Relaxed surfaces of Mg20Sb13 (P-3)

Miller indices refer to the conventional cell with roughly a = 16.5 Å, c = 7.2 Å. A slab's termination, or an adsorbate's site, needn't be the most stable one. Unless it was free, the lattice is the bulk crystal's, which may come from another functional.

A (12-31) slab (120 Mg and 78 Sb atoms), relaxed in r2SCAN+rVV10 with the first 95 atoms held:
198
Lattice="17.9932 0 0 -1.7238 21.8591 0 0 0 28.9766" pbc="T T F"
Sb 13.916 1.709 11.439
Mg 8.639 6.289 11.484
Mg 15.801 15.273 11.528
Sb 10.378 19.821 11.546
Mg 4.563 8.39 11.636
Mg 10.976 0.873 11.67
Sb 9.944 3.815 11.757
Sb 8.034 0.022 11.892
Mg 11.7 17.352 11.854
Mg 7.027 2.922 11.987
Sb 5.873 5.909 12.137
Sb 3.942 2.099 12.182
Mg 0.498 10.433 12.151
Mg 7.653 19.411 12.171
Mg 2.909 5.019 12.326
Sb -0.054 4.128 12.516
Sb 1.876 7.938 12.471
Mg 14.434 12.485 12.482
Mg 3.597 21.464 12.502
Mg 16.784 7.116 12.666
Sb 15.778 10.016 12.761
Mg 10.388 14.544 12.798
Sb 13.868 6.223 12.896
Mg 1.256 1.647 13.017
Mg 12.835 9.164 12.983
Sb 11.71 12.075 13.107
Mg 6.286 16.624 13.125
Mg 15.172 3.749 13.169
Sb 9.896 8.329 13.213
Mg 8.76 11.24 13.278
Sb 7.641 14.154 13.321
Mg 11.144 5.815 13.514
Mg 2.243 18.669 13.49
Sb 5.702 10.317 13.565
Mg 4.64 13.334 13.614
Mg 7.242 7.931 13.802
Sb 3.579 16.198 13.771
Mg 16.185 20.755 13.828
Sb 1.635 12.535 13.89
Mg 0.574 15.408 13.986
Sb -0.482 18.29 14.097
Mg 13.831 0.934 14.153
Mg 2.923 10.124 14.163
Sb 15.612 14.517 14.232
Mg 14.526 17.413 14.377
Sb 13.468 20.342 14.414
Mg 9.8 3.013 14.453
Mg 4.364 7.528 14.488
Mg 16.921 12.043 14.524
Sb 11.529 16.573 14.562
Mg 10.471 19.503 14.599
Sb 11.109 0.54 14.745
Mg 5.805 4.932 14.813
Mg 12.889 14.122 14.823
Sb 7.486 18.625 14.88
Mg 6.43 21.507 14.991
Sb 7.093 2.522 15.086
Mg 8.812 16.16 15.149
Mg 1.485 7.125 15.175
Sb 3.425 20.717 15.205
Mg 4.088 1.722 15.363
Sb 3.025 4.739 15.412
Mg 15.577 9.241 15.462
Mg 4.761 18.246 15.486
Sb 1.086 0.902 15.656
Mg -0.033 3.816 15.699
Sb 16.825 6.727 15.763
Mg 11.549 11.307 15.807
Sb 15.011 2.981 15.869
Mg 0.717 20.291 15.852
Mg 13.886 5.892 15.993
Mg 7.472 13.409 15.959
Sb 12.853 8.833 16.08
Mg 16.333 0.512 16.178
Sb 10.943 5.041 16.216
Mg 9.937 7.94 16.311
Mg 12.286 2.571 16.495
Sb 6.851 7.118 16.505
Sb 8.782 10.928 16.461
Mg 3.407 15.452 16.475
Mg 5.818 10.037 16.65
Mg 8.23 4.623 16.825
Sb 2.855 9.147 16.839
Sb 4.785 12.957 16.795
Mg -0.65 17.504 16.805
Mg 1.7 12.135 16.99
Sb 0.694 15.034 17.085
Mg 13.297 19.563 17.122
Sb 16.777 11.241 17.22
Mg 4.165 6.666 17.341
Mg 15.744 14.183 17.307
Sb 14.619 17.094 17.431
Mg 9.196 21.643 17.449
Mg 0.088 8.767 17.493
Sb 12.805 13.348 17.537
Mg 5.952 1.336 6.993
Sb 5.566 20.771 7.326
Sb 3.138 0.973 7.499
Mg 1.719 3.503 7.533
Sb 16.942 3.093 7.868
Mg 15.311 5.322 8.007
Mg 2.949 20.58 8.167
Sb 12.584 5.088 8.313
Mg 11.433 7.582 8.321
Sb 7.058 3.463 8.522
Mg 0.495 0.901 8.598
Mg 7.341 9.602 8.699
Sb 8.684 7.204 8.759
Mg 9.792 4.564 8.948
Sb 4.626 9.074 8.911
Mg 3.33 11.528 9.043
Mg 7.926 0.868 9.241
Sb 2.871 5.402 9.23
Mg 5.834 6.203 9.21
Sb 16.581 7.526 9.344
Mg 4.455 2.907 9.405
Sb 0.606 11.135 9.393
Mg -0.699 13.594 9.351
Mg 1.599 8.272 9.541
Sb 14.578 13.19 9.713
Mg 13.244 15.627 9.717
Mg -0.037 5.187 9.753
Sb 12.647 9.642 9.756
Mg 15.579 10.299 9.866
Sb 10.509 15.257 10.03
Mg 9.186 17.71 10.049
Mg 5.28 19.795 10.001
Sb 8.574 11.662 10.108
Mg 13.881 7.13 10.219
Mg 11.56 12.361 10.236
Mg 2.801 0.076 10.431
Sb 4.543 13.658 10.425
Sb 6.455 17.294 10.4
Mg 1.677 2.946 10.456
Mg 7.496 14.43 10.475
Mg 16.562 2.196 10.64
Mg 9.955 9.241 10.552
Sb 0.513 15.747 10.704
Sb 2.416 19.378 10.699
Mg 5.89 11.238 10.892
Mg 3.469 16.416 10.853
Mg 12.717 4.214 11.006
Sb 16.265 21.42 11.04
Sb 14.414 17.755 11.117
Mg 1.839 13.292 11.186
Mg -0.699 18.42 11.218
Mg 13.252 20.593 11.559
Mg 11.711 16.293 17.416
Mg 6.889 1.754 17.788
Mg 7.685 18.421 17.759
Sb 10.565 19.126 17.823
Sb 8.644 15.357 17.867
Mg 14 10.832 17.97
Mg 2.821 3.811 18.085
Mg 3.532 20.515 18.129
Sb 4.543 17.583 18.282
Sb 6.496 21.159 18.265
Mg 16.737 5.806 18.425
Mg 10.21 12.975 18.352
Mg 1.219 0.604 18.528
Sb 4.173 1.395 18.535
Mg 5.92 15.122 18.49
Sb 0.544 19.615 18.579
Mg 15.134 2.684 18.747
Mg 12.812 7.921 18.761
Sb 0.137 3.38 18.852
Mg 7.29 12.495 18.876
Mg 15.805 19.204 18.926
Sb 14.461 21.651 18.944
Mg 1.708 17.107 19.024
Mg 11.114 4.77 19.105
Mg 8.664 9.85 19.141
Sb 14.047 5.407 19.22
Sb 12.147 1.842 19.259
Mg 11.726 21.241 19.27
Mg 7.117 6.811 19.421
Mg 4.232 12.038 19.453
Mg 9.422 1.461 19.617
Sb 8.109 3.92 19.582
Sb 10.101 7.517 19.552
Mg 0.769 14.177 19.741
Mg 2.892 8.845 19.762
Sb 5.829 9.656 19.778
Mg 5.39 3.519 19.918
Mg 16.864 10.471 20.021
Sb 4.074 5.96 20.052
Sb 0.009 7.839 20.214
Mg 1.355 5.446 20.266
Sb 1.599 11.555 20.372
Mg 15.248 7.472 20.658
Sb 14.062 9.954 20.665
Mg 11.275 9.83 20.816
Mg 4.099 16.255 20.797
Sb 9.558 12.004 20.908
Sb 5.637 13.929 21.178
Mg 6.954 11.452 21.618
Sb 1.498 16.073 21.681
Mg 2.862 13.619 21.827

A (03-31) slab (120 Mg and 78 Sb atoms), relaxed in r2SCAN+rVV10 with the first 89 atoms held:
198
Lattice="16.4746 0 0 -8.2373 25.9743 0 0 0 27.9486" pbc="T T F"
Sb 6.364 0.613 11.418
Mg 2.499 7.309 11.359
Mg -3.822 12.694 11.448
Sb -1.289 13.939 11.488
Mg 7.585 10.298 11.593
Sb 5.065 9.043 11.687
Mg 1.287 15.693 11.734
Mg -5.081 21.136 11.741
Sb -2.492 22.368 11.661
Mg 6.362 18.748 11.909
Sb 4.37 4.962 11.974
Sb 3.867 17.43 12.001
Mg 0 24.183 11.987
Mg 1.875 3.644 12.066
Mg 13.318 1.256 12.234
Mg 6.951 6.699 12.24
Sb 10.729 0.024 12.314
Sb 3.172 13.349 12.288
Mg 0.653 12.094 12.381
Sb 9.526 8.453 12.487
Mg 12.059 9.697 12.527
Mg 5.739 15.083 12.616
Sb 1.873 21.779 12.556
Mg -0.668 20.522 12.84
Mg 6.212 3.156 12.917
Sb 8.856 4.221 12.924
Sb 8.237 16.891 12.885
Mg -5.71 18.127 12.853
Mg 4.499 23.571 12.915
Mg 1.252 0.642 13.132
Mg 11.449 6.091 13.171
Sb 7.613 12.724 13.216
Sb 6.957 25.37 13.191
Mg 5.074 11.504 13.259
Sb 13.941 7.851 13.522
Mg 0 9.099 13.455
Mg 10.152 14.527 13.461
Sb 6.328 21.181 13.523
Mg 3.811 19.928 13.578
Sb 13.393 3.736 13.839
Sb -3.785 16.306 13.808
Mg -1.27 17.558 13.776
Mg 8.822 22.95 13.819
Mg 10.93 2.52 13.884
Mg 8.237 1.232 13.974
Mg -0.584 5.488 14.13
Sb 12.023 12.131 14.141
Sb -5.156 24.702 14.11
Mg -2.693 25.918 14.065
Mg 9.507 10.88 14.172
Sb 1.909 7.257 14.426
Mg 4.426 8.509 14.37
Sb -5.704 20.587 14.427
Mg -1.914 13.911 14.487
Mg 8.237 19.338 14.494
Sb 0.625 15.713 14.733
Mg 3.164 16.934 14.689
Mg 15.223 1.822 14.817
Sb 1.28 3.068 14.757
Mg -3.212 22.347 14.777
Mg 3.739 4.867 15.033
Sb -0.618 24.216 15.025
Mg 2.025 25.282 15.032
Mg 8.905 7.916 15.108
Mg -2.528 10.31 15.095
Sb 0 11.546 15.063
Mg 2.499 13.355 15.333
Sb 6.364 6.658 15.393
Mg -3.822 18.74 15.422
Sb -1.289 19.985 15.462
Sb 5.746 2.439 15.635
Mg 7.585 16.343 15.567
Mg 3.156 1.208 15.715
Sb 5.065 15.088 15.661
Mg 1.287 21.739 15.708
Sb 4.37 11.008 15.948
Mg 6.362 24.794 15.883
Mg 8.237 4.255 15.961
Mg 1.875 9.689 16.04
Sb 3.867 23.476 15.975
Mg 13.318 7.301 16.208
Mg 6.951 12.744 16.214
Sb 10.729 6.07 16.288
Sb 3.172 19.395 16.262
Mg 0.653 18.14 16.356
Sb 10.111 1.851 16.53
Sb 9.526 14.498 16.461
Mg -4.415 15.743 16.501
Mg 5.739 21.129 16.59
Mg 0.956 21.847 7.318
Sb -1.705 20.982 7.463
Sb 5.05 3.057 7.58
Mg 7.558 4.211 7.718
Sb 4.013 11.312 7.89
Mg 6.452 12.615 7.922
Sb 2.812 19.706 8.207
Sb 9.536 2.362 8.417
Mg 0.047 19.068 8.44
Mg 5.218 21.134 8.435
Mg 6.751 0.907 8.487
Mg -2.191 23.797 8.666
Mg 11.976 3.578 8.84
Sb 0.899 24.217 8.818
Mg 5.935 9.434 8.907
Sb 8.421 10.877 8.889
Sb 7.591 6.806 9.048
Mg 10.857 12.085 9.065
Sb 6.426 15.179 9.226
Mg 4.834 17.659 9.236
Sb 7.153 19.316 9.195
Mg 5.292 5.232 9.339
Mg 9.628 20.536 9.284
Sb 13.946 1.745 9.515
Mg 3.25 25.866 9.474
Mg -0.024 2.976 9.64
Mg 10.136 8.431 9.664
Mg 4.249 13.497 9.704
Sb 5.283 23.64 9.677
Sb 12.73 10.174 9.783
Mg -2.651 19.932 9.931
Mg 2.798 22.401 9.936
Mg -1.306 11.472 10.048
Mg -0.202 21.778 10.03
Sb 12.035 6.113 10.076
Mg 8.861 16.855 10.065
Sb -5.073 18.58 10.134
Mg 4.377 2.415 10.223
Mg 9.445 4.948 10.18
Sb 10.834 14.575 10.327
Sb 1.886 1.129 10.442
Mg 7.693 25.305 10.388
Mg 3.119 10.793 10.501
Mg 8.266 13.386 10.524
Sb -6.825 23.013 10.571
Mg -1.916 7.785 10.689
Sb 0.603 9.581 10.742
Sb 0.076 5.51 10.888
Mg 7.111 21.823 10.883
Mg -3.253 16.211 10.995
Sb -0.602 18.017 11.008
Mg 1.975 19.357 10.964
Mg -4.454 24.753 11.007
Mg 8.915 1.923 11.086
Mg 13.988 4.328 11.126
Mg 12.823 3.756 16.67
Mg 7.503 0.494 16.819
Mg -5.8 24.103 16.778
Mg 6.259 9.073 16.948
Sb 8.831 10.419 16.908
Mg 11.478 12.216 16.95
Mg 1.192 6.583 17.062
Sb 8.126 22.915 17.088
Sb 7.631 18.848 17.208
Mg -6.348 20.636 17.252
Sb -1.351 5.429 17.386
Mg -0.03 15.042 17.422
Mg 5.112 17.631 17.446
Sb 14.583 1.358 17.506
Mg 0.614 3.103 17.575
Sb -2.598 13.851 17.617
Mg 12.087 0.123 17.738
Mg -1.283 23.421 17.739
Sb 13.293 9.836 17.81
Mg -0.637 11.57 17.874
Mg 9.54 16.955 17.906
Sb -3.869 22.273 17.865
Mg 5.707 5.92 18.009
Mg 10.836 8.48 18.028
Sb 3.117 4.778 18.164
Mg 4.002 14.916 18.249
Sb -4.49 18.244 18.168
Mg -1.916 19.963 18.281
Mg 8.231 25.455 18.311
Sb 2.479 0.726 18.44
Mg 5.025 2.473 18.501
Mg -1.353 7.926 18.64
Mg 2.806 23.352 18.56
Mg 3.432 10.758 18.693
Sb 1.814 13.236 18.714
Mg 9.726 5.617 18.838
Sb 1.152 9.073 18.765
Mg -2.618 16.333 18.888
Sb 0.629 21.631 18.915
Mg 2.303 18.985 19.041
Sb -0.181 17.547 19.064
Mg -3.908 24.763 19.122
Sb 7.45 4.061 19.32
Mg 9.264 1.45 19.352
Mg 3.143 7.257 19.426
Mg 8.23 9.377 19.472
Sb -1.473 25.952 19.474
Sb 5.532 8.641 19.716
Mg 1.787 15.802 20.02
Sb 4.225 17.107 20.059
Mg 0.555 24.188 20.265
Sb 2.963 25.558 20.346
Mg 7.471 6.595 20.622
Sb 10.043 7.717 20.68

A (13-42) slab (160 Mg and 104 Sb atoms), relaxed in r2SCAN+rVV10 with the first 66 atoms held:
264
Lattice="21.9269 0 0 4.7745 29.048 0 0 0 25.1044" pbc="T T F"
Sb 10.302 2.2 12.219
Sb 20.848 4.445 12.207
Sb 9.462 6.768 12.231
Sb 19.883 8.915 12.218
Sb 8.47 11.148 12.235
Sb 18.928 13.412 12.173
Sb 7.496 15.628 12.228
Sb 17.986 17.807 12.179
Sb 6.546 20.072 12.214
Sb 17.039 22.302 12.228
Sb 5.614 24.556 12.211
Sb 16.173 26.725 12.231
Mg 5.408 17.504 12.345
Sb 26.547 29.015 12.323
Mg 19.696 1.879 12.375
Mg 8.341 4.264 12.367
Mg 18.75 6.331 12.36
Mg 7.31 8.589 12.385
Mg 17.789 10.786 12.357
Mg 6.391 13.041 12.358
Mg 15.879 19.745 12.358
Mg 4.475 21.977 12.353
Mg 14.944 24.188 12.374
Mg 25.437 26.419 12.385
Mg 14.135 28.562 12.361
Mg 12.93 0.387 12.515
Mg 11.961 4.919 12.514
Mg 16.779 15.249 12.533
Mg 9.094 18.288 12.5
Mg 7.162 1.526 12.552
Mg 1.393 2.665 12.589
Mg 22.374 7.149 12.551
Mg 11.003 9.397 12.552
Mg 21.478 11.518 12.55
Mg 10.004 13.812 12.605
Mg 20.512 16.05 12.552
Mg 24.245 16.851 12.572
Mg 19.547 20.582 12.554
Mg 8.095 22.703 12.552
Mg 18.651 24.951 12.554
Mg 7.137 27.181 12.591
Mg 16.554 1.173 12.729
Mg 4.963 3.538 12.744
Mg 15.588 5.681 12.719
Mg 4.154 7.912 12.73
Mg 3.219 12.354 12.747
Mg 12.707 19.059 12.746
Mg 23.236 21.313 12.747
Mg 11.788 23.511 12.72
Mg 22.275 25.769 12.744
Mg 10.757 27.836 12.737
Sb 14.478 3.085 12.782
Mg 14.623 10.123 12.751
Mg 13.69 14.596 12.76
Sb 4.022 0.852 12.885
Sb 2.924 5.375 12.873
Sb 13.484 7.544 12.894
Sb 2.059 9.798 12.877
Sb 12.552 12.028 12.89
Sb 23.039 14.293 12.926
Sb 11.602 16.472 12.876
Sb 22.096 18.688 12.932
Sb 10.628 20.952 12.869
Sb 21.142 23.185 12.886
Sb 9.636 25.332 12.873
Sb 20.177 27.655 12.898
Sb 18.317 13.097 7.336
Sb 9.915 2.219 7.37
Sb 19.307 8.713 7.414
Mg 16.954 10.541 7.421
Sb 7.874 11.137 7.421
Sb 7.02 15.603 7.407
Sb 17.583 17.725 7.379
Sb 16.498 22.183 7.413
Sb 5.099 24.397 7.439
Sb 15.514 26.718 7.434
Sb 20.315 4.304 7.467
Mg 11.021 4.763 7.543
Sb 8.914 6.574 7.471
Mg 20.412 11.264 7.482
Mg 19.593 15.758 7.479
Sb 6.001 20.004 7.463
Mg 18.468 20.376 7.5
Mg 7.204 22.588 7.515
Sb 26.061 28.984 7.502
Mg 11.727 0.154 7.607
Mg 0.552 2.43 7.606
Mg 21.461 6.898 7.556
Mg 9.728 9.206 7.63
Mg 8.929 13.606 7.574
Mg 8.155 18.111 7.563
Mg 17.376 24.745 7.591
Mg 5.966 26.977 7.729
Mg 18.281 6.185 7.799
Mg 5.035 17.401 7.773
Mg 19.285 1.734 7.854
Mg 7.931 4.054 7.863
Mg 16.574 15.211 7.937
Mg 4.032 21.93 7.862
Sb 22.433 11.701 9.321
Sb 1.479 7.322 9.409
Sb 20.584 20.816 9.397
Sb 9.146 22.936 9.404
Sb 13.796 0.65 9.482
Sb 2.496 2.89 9.484
Sb 12.955 5.148 9.484
Sb 11.848 9.592 9.466
Sb 10.956 14.132 9.456
Sb 21.445 16.212 9.547
Sb 10.046 18.58 9.476
Sb 19.47 25.19 9.527
Sb 8.04 27.394 9.536
Mg 20.356 13.507 9.642
Mg 19.442 18.338 9.635
Mg 17.348 27.08 9.644
Mg 11.73 2.584 9.735
Mg 10.776 6.981 9.738
Mg 9.693 11.514 9.695
Mg 18.272 22.59 9.663
Mg 8.639 1.669 9.824
Mg 21.322 9.163 9.819
Mg 6.536 10.747 9.818
Mg 8.87 16.001 9.778
Mg 7.991 20.43 9.827
Mg 15.081 21.899 9.773
Mg 7.038 24.757 9.78
Mg 14.207 26.334 9.838
Mg 1.254 0.34 9.876
Mg 22.35 4.763 9.864
Mg 5.703 15.084 9.926
Mg 16.06 17.649 9.858
Mg 15.111 3.2 10.02
Mg 7.54 6.436 9.987
Mg 18.026 8.532 10.037
Mg 17.064 12.91 9.986
Sb 3.448 17.084 10.018
Mg 25.649 24.289 9.979
Mg 24.738 28.519 10.029
Mg 4.688 0.892 10.057
Mg 18.981 4.038 10.099
Mg 3.822 5.601 10.148
Sb 16.799 5.897 10.106
Mg 14.071 7.829 10.095
Mg 13.075 12.202 10.063
Mg 23.81 14.238 10.136
Mg 12.313 16.734 10.097
Mg 22.748 18.92 10.082
Mg 4.678 19.676 10.079
Mg 11.508 21.177 10.134
Mg 21.727 23.515 10.07
Mg 10.534 25.504 10.122
Mg 20.78 27.696 10.09
Sb 17.759 1.421 10.156
Sb 6.392 3.639 10.196
Sb 5.35 8.156 10.18
Mg 2.962 9.961 10.152
Sb 15.828 10.337 10.157
Sb 4.371 12.633 10.188
Sb 14.905 14.842 10.19
Mg 18.499 15.673 10.219
Sb 13.884 19.321 10.198
Sb 24.449 21.582 10.187
Sb 12.983 23.806 10.2
Sb 23.464 26.025 10.24
Sb 12.042 28.303 10.3
Sb 7.022 3.81 14.785
Sb 18.506 1.612 14.942
Sb 17.58 6.095 14.859
Sb 6.109 8.283 14.904
Sb 5.252 12.724 14.902
Sb 4.1 17.209 14.852
Sb 14.707 19.461 14.909
Sb 13.754 23.955 14.926
Sb 12.698 28.433 14.898
Mg 20.239 4.437 15.025
Mg 8.564 6.571 14.991
Mg 19.276 8.642 15.029
Sb 16.564 10.498 14.974
Mg 7.62 10.883 14.974
Mg 14.404 12.37 15.046
Mg 18.228 13.148 15.022
Mg 6.761 15.338 15.001
Mg 17.164 17.827 15.006
Mg 24.101 19.237 15.021
Mg 6.029 19.84 15.04
Sb 25.206 21.835 14.971
Mg 16.123 22.149 14.952
Mg 22.967 23.63 15.039
Mg 5.062 24.346 15.019
Sb 24.231 26.206 15.017
Mg 15.294 26.547 14.967
Mg 22.039 28.058 15.011
Mg 9.519 2.095 15.089
Mg 16.334 3.601 15.057
Mg 15.36 7.795 15.146
Sb 15.614 14.988 15.051
Mg 11.557 25.671 15.115
Mg 25.912 28.957 15.092
Mg 13.147 2.758 15.236
Mg 13.374 17.018 15.182
Mg 5.711 1.38 15.281
Mg 4.885 5.76 15.273
Mg 12.102 7.297 15.348
Mg 4 10.175 15.35
Mg 11.108 11.661 15.283
Mg 3.174 14.434 15.293
Mg 10.222 16.061 15.323
Mg 22.99 16.522 15.34
Mg 20.572 18.583 15.315
Mg 12.555 21.363 15.286
Mg 19.667 22.923 15.262
Mg 18.757 27.378 15.304
Mg 2.602 0.503 15.373
Mg 22.717 9.544 15.436
Mg 21.512 13.889 15.353
Mg 9.393 20.58 15.405
Mg 8.325 25.126 15.37
Sb 11.922 0.192 15.482
Sb 11.045 4.685 15.533
Mg 1.742 5.072 15.473
Sb 0.547 2.439 15.615
Sb 21.54 6.944 15.578
Sb 20.441 11.34 15.598
Sb 9.041 13.502 15.638
Sb 19.496 15.964 15.594
Sb 8.138 17.948 15.62
Sb 7.234 22.506 15.633
Sb 6.154 26.99 15.613
Sb 9.979 9.136 15.666
Sb 18.498 20.416 15.694
Sb 17.645 24.802 15.68
Mg 16.91 1.311 17.219
Mg 15.076 10.113 17.33
Mg 14.037 14.667 17.323
Mg 23.639 21.376 17.274
Mg 22.711 25.925 17.321
Mg 11.195 28.062 17.265
Mg 22.571 11.908 17.434
Mg 2.624 2.94 17.492
Mg 1.707 7.419 17.517
Sb 23.377 14.581 17.517
Mg 10.151 18.478 17.521
Sb 22.572 18.833 17.517
Mg 20.5 20.741 17.535
Mg 9.368 22.898 17.467
Mg 13.612 0.77 17.647
Sb 15.029 3.197 17.564
Mg 12.963 5.02 17.568
Mg 11.903 9.475 17.579
Mg 10.927 13.96 17.559
Mg 19.543 25.215 17.576
Sb 10.186 25.535 17.631
Mg 8.094 27.361 17.553
Sb 4.423 0.854 17.728
Sb 3.571 5.44 17.684
Sb 13.971 7.624 17.675
Sb 2.533 10.003 17.687
Sb 13.084 12.07 17.656
Mg 21.248 16.298 17.744
Sb 12.063 16.479 17.691
Sb 11.206 20.95 17.675
Sb 21.676 23.34 17.683
Sb 20.663 27.805 17.663
Mg 10.867 2.36 17.936

A (10-10) slab (40 Mg and 26 Sb atoms), relaxed in r2SCAN+rVV10 with the first 27 atoms held:
66
Lattice="7.235 0 0 0 16.4746 0 0 0 28.3917" pbc="T T F"
Mg 2.681 13.318 11.351
Sb 5.636 13.393 11.372
Sb 1.696 6.364 11.679
Mg 4.644 6.212 11.824
Mg 0.024 15.89 12.092
Sb 5.539 8.856 12.404
Mg 2.591 8.905 12.608
Sb 1.665 1.909 12.816
Mg 4.585 1.875 12.803
Mg 0.002 11.449 13.224
Mg 2.681 4.426 13.55
Sb 5.636 4.37 13.605
Sb 1.665 13.941 13.898
Mg 4.585 13.947 13.934
Mg 7.233 6.951 14.336
Mg 2.671 0 14.64
Sb 5.6 0 14.64
Mg 4.554 9.507 15.018
Sb 1.599 9.526 15.093
Mg 0.024 2.499 15.408
Sb 5.582 12.023 15.732
Mg 2.662 12.059 15.743
Sb 1.653 5.065 16.086
Mg 4.573 5.074 16.124
Mg 0.024 14.56 16.42
Sb 5.57 7.613 16.83
Mg 2.65 7.585 16.854
Sb 1.767 8.053 7.224
Mg 4.598 8.172 7.174
Sb 5.473 10.798 7.801
Mg 2.667 10.571 8.055
Mg 7.152 0.383 8.34
Sb 1.374 3.036 8.381
Mg 6.639 13.467 8.616
Mg 4.072 3.697 8.815
Mg 0.944 5.776 8.767
Sb 5.39 6.186 9.025
Mg 4.535 15.364 9.048
Mg 7.042 8.899 9.374
Sb 1.764 15.054 9.407
Mg 3.102 7.943 9.778
Mg 2.507 1.201 10.211
Sb 5.348 1.515 10.186
Mg 4.686 10.874 10.584
Sb 1.712 10.738 10.681
Mg 0.103 3.618 11.034
Sb 1.752 0.523 17.226
Mg 4.674 0.616 17.197
Mg 7.043 9.909 17.74
Sb 5.518 3.168 17.906
Mg 2.564 3.196 17.966
Mg 4.676 12.701 18.281
Sb 1.798 12.828 18.379
Mg 2.89 15.283 19.1
Mg 7.077 5.543 19.204
Mg 0.046 1.474 19.307
Sb 5.656 15.412 19.329
Sb 1.65 8.179 19.425
Mg 4.677 8.014 19.533
Mg 2.786 10.628 19.846
Sb 5.548 10.746 20.179
Mg 6.938 13.077 20.163
Mg 4.431 3.785 20.46
Sb 1.611 3.482 20.613
Mg 2.603 6.122 21.056
Sb 5.386 6.14 21.483
